Relaxed surfaces of PrIrCl (R-3m)

Miller indices refer to the conventional cell with roughly a = 4.3 Å, c = 28.8 Å. A slab's termination, or an adsorbate's site, needn't be the most stable one. Unless it was free, the lattice is the bulk crystal's, which may come from another functional.

A (0001) slab (4 Cl, 4 Ir and 4 Pr atoms), relaxed in r2SCAN+rVV10:
12
Lattice="4.3097 0 0 -2.1548 3.7323 0 0 0 32.1851" pbc="T T F"
Cl 0 0 7.724
Pr 0 2.488 9.373
Ir 2.155 1.244 11.237
Ir 0 0 11.353
Pr 0 2.488 13.217
Cl 2.155 1.244 14.836
Cl 0 2.488 17.349
Pr 2.155 1.244 18.968
Ir 0 0 20.832
Ir 0 2.488 20.948
Pr 2.155 1.244 22.812
Cl 0 0 24.461
